Relaxed surfaces of Bi3GeS6 (Cmc21)

Miller indices refer to the conventional cell with roughly a = 11.1 Å, b = 14.0 Å, c = 6.7 Å. A slab's termination, or an adsorbate's site, needn't be the most stable one. Unless it was free, the lattice is the bulk crystal's, which may come from another functional.

A (131) slab (12 Bi, 4 Ge and 24 S atoms), relaxed in RPBE with the first 18 atoms held:
40
Lattice="11.333 0 0 -1.429 13.0668 0 0 0 21.3153" pbc="T T F"
Ge 5.696 0.208 9.17
S 1.519 2.378 9.167
Bi 2.462 9.516 9.246
Bi 10.108 2.966 9.277
S 7.131 8.156 9.394
Bi 10.036 7.314 9.52
S -0.435 10.554 9.592
S 7.19 1.55 10.21
S 1.378 7.24 10.358
S 2.445 12.66 10.414
S 8.904 5.12 10.902
S 7.874 11.619 11.295
Bi 5.884 3.954 11.507
S 3.158 4.348 11.533
S 3.869 9.303 11.663
Ge 10.037 10.876 11.689
Bi 2.125 1.752 11.78
S 10.685 2.226 12.078
S 4.771 1.287 7.393
Bi 2.315 0.537 7.498
S 3.585 7.643 7.636
S 10.012 0.635 7.68
Ge 5.906 6.797 7.801
S -0.339 5.255 7.931
S 5.183 11.32 8.566
Bi 7.959 11.452 8.625
Bi 2.542 5.306 8.815
S 5.373 4.777 8.869
Bi 6.805 8.858 11.923
S 9.596 8.73 12.375
Bi 3.044 6.86 12.699
Ge 9.928 4.294 12.874
S 5.657 6.424 12.866
Bi 7.66 0.975 12.956
Bi 3.215 11.889 13.034
S -0.156 12.239 12.995
S 5.115 1.549 13.373
S 7.981 3.594 13.852
S 0.016 5.491 13.904
S 5.584 11.527 13.901

A (131) slab (12 Bi, 4 Ge and 24 S atoms), relaxed in RPBE with the first 20 atoms held:
40
Lattice="11.333 0 0 -1.429 13.0668 0 0 0 21.3153" pbc="T T F"
S 7.981 3.594 6.214
S 0.016 5.491 6.161
S 5.584 11.527 6.165
S 5.115 1.549 6.693
Bi 3.215 11.889 7.032
Bi 7.66 0.975 7.109
S -0.156 12.239 7.07
Ge 9.928 4.294 7.191
S 5.657 6.424 7.199
Bi 3.044 6.86 7.366
S 9.596 8.73 7.69
S 10.685 2.226 7.988
Bi 6.805 8.858 8.143
Bi 2.125 1.752 8.285
S 3.869 9.303 8.402
Ge 10.037 10.876 8.376
S 3.158 4.348 8.532
Bi 5.884 3.954 8.558
S 7.874 11.619 8.771
S 8.904 5.12 9.164
S 1.477 7.296 9.585
S 2.428 12.655 9.608
S 7.185 1.512 9.857
Bi 10.103 7.156 10.261
S -0.578 10.688 10.547
S 7.283 8.22 10.659
Bi 10.349 2.833 10.822
Bi 2.947 9.753 10.84
Ge 5.611 0.226 10.944
S 1.709 2.355 10.894
S 5.488 4.79 11.149
Bi 2.55 5.42 11.177
Bi 8.29 11.387 11.381
S 5.053 11.272 11.548
S -0.179 5.233 12.041
Ge 6.082 6.783 12.218
S 3.793 7.715 12.337
S 10.28 0.608 12.425
Bi 2.274 0.555 12.685
S 4.757 1.333 12.702

A (131) slab with H added as an adsorbate (12 Bi, 4 Ge, 1 H and 24 S atoms), relaxed in RPBE with the first 20 atoms held:
41
Lattice="11.333 0 0 -1.429 13.0668 0 0 0 21.3153" pbc="T T F"
S 4.771 1.287 6.143
Bi 2.315 0.537 6.248
S 10.012 0.635 6.43
S 3.585 7.643 6.386
Ge 5.906 6.797 6.551
S -0.339 5.255 6.681
S 5.183 11.32 7.316
Bi 7.959 11.452 7.375
S 5.373 4.777 7.619
Bi 2.542 5.306 7.565
Ge 5.696 0.208 7.92
S 1.519 2.378 7.917
Bi 10.108 2.966 8.027
Bi 2.462 9.516 7.996
S 7.131 8.156 8.144
Bi 10.036 7.314 8.27
S -0.435 10.554 8.342
S 7.19 1.55 8.96
S 1.378 7.24 9.108
S 2.445 12.66 9.164
S 8.836 5.234 9.714
S 7.972 11.731 9.976
Bi 5.827 4.345 10.221
S 3.1 4.42 10.334
S 3.794 9.366 10.291
Ge 10.043 10.779 10.39
Bi 2.077 1.492 10.513
Bi 6.731 9.075 10.629
S 10.688 2.294 10.735
S 9.487 8.73 11.171
Bi 3.118 6.993 11.399
Ge 9.69 4.17 11.565
Bi 7.535 0.967 11.688
S 5.738 6.627 11.68
Bi 3.196 11.829 11.842
S -0.173 12.154 11.762
S 5.055 1.37 12.308
S 5.637 11.417 12.534
S 7.887 3.579 12.713
S -0.077 5.316 12.746
H 10.397 6.315 13.064

A (131) slab with H added as an adsorbate (12 Bi, 4 Ge, 1 H and 24 S atoms), relaxed in RPBE with the first 20 atoms held:
41
Lattice="11.333 0 0 -1.429 13.0668 0 0 0 21.3153" pbc="T T F"
S 7.981 3.594 6.214
S 0.016 5.491 6.161
S 5.584 11.527 6.165
S 5.115 1.549 6.693
Bi 3.215 11.889 7.032
Bi 7.66 0.975 7.109
S -0.156 12.239 7.07
Ge 9.928 4.294 7.191
S 5.657 6.424 7.199
Bi 3.044 6.86 7.366
S 9.596 8.73 7.69
S 10.685 2.226 7.988
Bi 6.805 8.858 8.143
Bi 2.125 1.752 8.285
S 3.869 9.303 8.402
Ge 10.037 10.876 8.376
S 3.158 4.348 8.532
Bi 5.884 3.954 8.558
S 7.874 11.619 8.771
S 8.904 5.12 9.164
S 1.392 7.328 9.582
S 2.416 12.693 9.578
S 7.152 1.504 9.906
Bi 10.092 7.135 10.358
S -0.623 10.642 10.57
S 7.241 8.271 10.674
S 1.654 2.464 10.841
Bi 10.278 2.908 10.789
Bi 2.906 9.696 10.798
Ge 5.574 0.222 10.952
Bi 2.624 5.489 11.12
S 5.491 4.835 11.155
Bi 8.246 11.372 11.374
S 5.01 11.285 11.547
S -0.195 5.207 12.049
Ge 6.081 6.83 12.236
S 10.342 0.599 12.412
S 3.78 7.753 12.362
Bi 2.089 0.514 12.564
S 4.674 1.282 12.691
H 1.844 1.71 13.93

A (131) slab (12 Bi, 4 Ge and 24 S atoms), relaxed in RPBE with the first 20 atoms held:
40
Lattice="11.333 0 0 -1.429 13.0668 0 0 0 21.3153" pbc="T T F"
S 4.771 1.287 6.143
Bi 2.315 0.537 6.248
S 10.012 0.635 6.43
S 3.585 7.643 6.386
Ge 5.906 6.797 6.551
S -0.339 5.255 6.681
S 5.183 11.32 7.316
Bi 7.959 11.452 7.375
S 5.373 4.777 7.619
Bi 2.542 5.306 7.565
Ge 5.696 0.208 7.92
S 1.519 2.378 7.917
Bi 10.108 2.966 8.027
Bi 2.462 9.516 7.996
S 7.131 8.156 8.144
Bi 10.036 7.314 8.27
S -0.435 10.554 8.342
S 7.19 1.55 8.96
S 1.378 7.24 9.108
S 2.445 12.66 9.164
S 8.887 5.274 9.687
S 7.941 11.769 9.947
S 3.097 4.426 10.29
Bi 5.923 4.523 10.3
S 3.623 9.305 10.334
Ge 9.96 10.763 10.358
Bi 1.938 1.448 10.584
Bi 6.55 9.022 10.615
S 10.679 2.344 10.707
S 9.419 8.718 11.116
Bi 2.512 6.647 11.496
Ge 9.921 4.373 11.583
Bi 7.543 1.065 11.674
S 5.552 6.691 11.704
S -0.236 12.16 11.738
Bi 3.188 11.879 11.776
S 5.068 1.458 12.281
S 5.621 11.478 12.436
S 0.099 5.595 12.623
S 8.064 3.738 12.664

A (130) slab (18 Bi, 6 Ge and 36 S atoms), relaxed in r2SCAN+rVV10:
60
Lattice="6.5848 0 0 0 17.9333 0 0 0 26.8235" pbc="T T F"
S 4.782 15.713 7.205
S 0.439 7.209 7.408
Bi 5.805 9.403 7.892
Bi 0.037 2.015 8.173
S 4.945 3.898 8.442
S 1.783 4.106 8.41
S 1.277 14.073 8.425
S 4.666 12.289 8.468
Ge 5.684 14.262 8.614
Bi 3.022 16.369 9.045
Ge 2.877 8.44 9.168
S 4.486 0.702 9.502
Bi 0.063 5.811 9.523
S 1.612 10.448 9.657
S 5.052 8.59 10.183
S 1.162 1.132 10.296
Bi 3.28 3.039 10.397
Bi 2.919 12.584 10.468
S 4.771 15.107 10.561
S 1.85 7.403 11.139
S 4.538 5.312 11.712
S 1.476 15.7 11.689
Bi 6.005 17.725 11.785
Bi 0.226 9.71 12.088
S 4.78 11.579 12.228
S 1.16 4.044 12.825
S 4.589 2.004 12.965
S 1.559 12.055 13.066
Ge 5.592 4.009 13.183
Bi 6.153 13.71 13.328
Bi 2.861 6.678 13.496
Ge 2.3 16.378 13.641
S 4.851 8.332 13.758
S 1.296 0.45 13.859
S 4.452 16.343 13.999
S 1.488 8.808 14.595
Bi 3.519 10.677 14.735
Bi 2.712 2.662 15.039
S 4.768 4.687 15.134
S 1.245 15.075 15.111
S 5.142 12.984 15.684
S 1.478 5.28 16.263
Bi 6.211 7.803 16.356
Bi 6.573 17.348 16.426
S 4.454 1.321 16.528
S 1.76 11.797 16.64
S 4.905 9.94 17.167
S 1.194 1.752 17.322
Bi 3.356 14.576 17.3
Ge 6.17 11.947 17.656
Bi 6.314 4.019 17.778
Ge 2.391 6.125 18.21
S 4.569 6.314 18.399
S 1.373 8.098 18.356
S 5.075 16.281 18.413
S 1.652 16.489 18.382
Bi 3.33 0.439 18.65
Bi 2.512 10.984 18.932
S 3.731 13.178 19.415
S 1.49 4.674 19.619

A (021) slab (18 Bi, 6 Ge and 36 S atoms), relaxed in r2SCAN+rVV10 with the first 22 atoms held:
60
Lattice="11.0395 0 0 -5.5197 9.5265 0 0 0 28.1305" pbc="T T F"
S 0 5.713 11.383
Ge 5.52 1.448 11.989
S -3.75 8.467 12.794
S 3.75 8.467 12.794
S 0 8.909 12.883
Bi 5.52 6.313 13.039
S -1.801 3.352 13.277
S 1.801 3.352 13.277
S 5.52 3.177 13.369
Ge 0 4.728 13.407
Bi 0 1.01 13.556
Bi -2.096 8.158 14.98
Bi 2.096 8.158 14.98
S 0 6.03 15.196
S 3.718 5.93 15.367
S 7.321 5.93 15.367
Bi 3.424 2.867 15.485
Bi 7.616 2.867 15.485
S 1.77 0.669 15.697
S 9.27 0.669 15.697
S 5.52 0.738 16.142
Ge 5.52 5.999 16.747
Ge 0 6.275 7.14
S 3.704 3.852 7.958
S 7.335 3.852 7.958
S 0 4.209 8.163
Ge 0 0.406 8.43
Bi 5.52 2.049 8.365
S -3.773 8.31 8.582
S 3.773 8.31 8.582
S 0 7.887 8.691
Bi 5.52 6.003 8.938
Bi -1.958 3.608 10.063
Bi 1.958 3.608 10.063
S 0 1.525 10.538
S 3.762 1.377 10.584
S 7.278 1.377 10.584
Bi -2.185 7.904 10.624
Bi 2.185 7.904 10.624
S 3.736 5.617 10.978
S 7.303 5.617 10.978
S -1.769 3.616 17.506
S 1.769 3.616 17.506
S 5.52 3.925 17.496
S -1.751 7.826 17.961
S 1.751 7.826 17.961
Bi 0 1.366 18.15
S 5.52 7.724 18.102
Ge 0 9.246 18.131
Bi 0 5.7 18.58
Bi 3.268 3.021 19.597
Bi 7.771 3.021 19.597
S 5.52 1.021 19.853
S 1.76 1.06 20.092
S 9.279 1.06 20.092
Bi -3.559 7.076 20.254
Bi 3.559 7.076 20.254
S -1.822 5.216 20.665
S 1.822 5.216 20.665
S 5.52 5.562 21.029

A (001) slab (12 Bi, 4 Ge and 24 S atoms), relaxed in r2SCAN+rVV10 with the first 16 atoms held:
40
Lattice="8.824 0 0 -1.9184 8.6129 0 0 0 27.0151" pbc="T T F"
S 1.402 1.144 11.834
S 6.094 6.995 11.834
S 5.174 0.617 11.94
S 7.428 3.428 11.94
S 1.079 6.21 11.886
S 3.949 3.908 12.203
Ge 5.596 2.588 12.985
Bi 1.084 3.519 13.2
Bi 3.706 6.79 13.2
Bi -0.867 7.77 13.815
S 0.812 1.618 15.126
S 5.503 7.469 15.126
S 5.827 2.403 15.178
S -0.523 5.185 15.233
S 1.731 7.996 15.233
S 2.956 4.705 15.496
Bi -0.907 7.802 7.537
S 0.827 1.655 8.364
S 5.47 7.446 8.364
S -0.518 5.28 8.693
S 1.639 7.971 8.693
S 5.739 2.473 8.776
S 2.984 4.682 8.991
Ge 1.349 5.994 9.69
Bi 3.194 1.897 9.895
Bi 5.748 5.083 9.895
Bi 7.56 1.013 10.084
Ge 1.319 6.017 16.224
Bi 3.168 1.779 16.654
Bi 5.858 5.134 16.654
Bi 7.869 0.765 17.125
S 5.262 0.647 18.346
S 7.418 3.336 18.346
S 1.002 6.271 18.376
S 1.485 0.935 18.548
S 6.316 6.96 18.548
S 4.085 3.8 18.699
Bi 1.139 3.515 19.164
Bi 3.722 6.737 19.164
Ge 5.718 2.49 19.849

A (201) slab (18 Bi, 6 Ge and 36 S atoms), relaxed in r2SCAN+rVV10 with the first 20 atoms held:
60
Lattice="11.0101 0 0 2.4006 10.7452 0 0 0 26.4507" pbc="T T F"
S 3.957 7.069 11.46
S 6.067 4.045 11.664
Bi 8.94 5.426 11.796
Ge 6.919 2.024 12.166
S 11.682 5.216 12.229
S 9.502 8.099 12.186
Bi 12.253 8.091 12.699
Bi 2.901 0.587 12.813
S 2.709 10.507 12.783
S 9.013 2.543 12.876
S 5.792 0.742 13.575
S 3.302 3.461 13.779
Bi 5.276 5.965 13.911
Ge 1.515 4.734 14.281
S 8.007 5.93 14.301
S 5.669 8.685 14.345
Bi 8.599 8.617 14.814
Bi 10.246 1.125 14.928
S 11.277 9.52 14.898
S 2.478 6.664 14.991
S 10.044 7.234 7.199
S 7.891 10.228 7.326
Ge 10.868 5.026 7.552
S 10.87 0.644 7.709
Bi 12.918 8.811 7.815
S 4.557 8.381 8.055
Bi 3.36 0.375 8.436
S 4.212 3.028 8.355
S 1.594 5.844 8.872
Bi 6.744 3.577 9.09
Bi 9.008 8.651 9.066
S 9.565 3.916 9.38
S 7.133 6.592 9.589
Ge 5.377 7.9 10.046
S 7.081 1.147 10.122
S 11.851 9.189 10.066
Bi 10.193 1.225 10.17
Bi 2.933 4.272 10.365
S 1.797 1.908 10.644
S 6.417 9.805 10.716
S 10.956 3.921 15.627
S 2.235 0.967 15.699
Bi 5.078 2.273 16.227
Ge 5.459 9.76 16.318
S 5.533 5.139 16.441
S 7.765 2.17 16.527
S 7.543 10.369 16.939
Bi 12.792 8.723 16.955
Bi 8.309 4.923 17.255
S 9.312 7.51 17.296
S 10.499 0.503 17.764
Bi 1.15 3.164 17.918
S 4.82 8.458 17.955
S 1.732 5.59 18.452
Ge 8.566 1.474 18.7
S 4.258 2.71 18.709
Bi 4.295 5.277 18.748
Bi 7.452 8.152 18.974
S 9.851 3.511 19.101
S 7.219 5.661 19.563
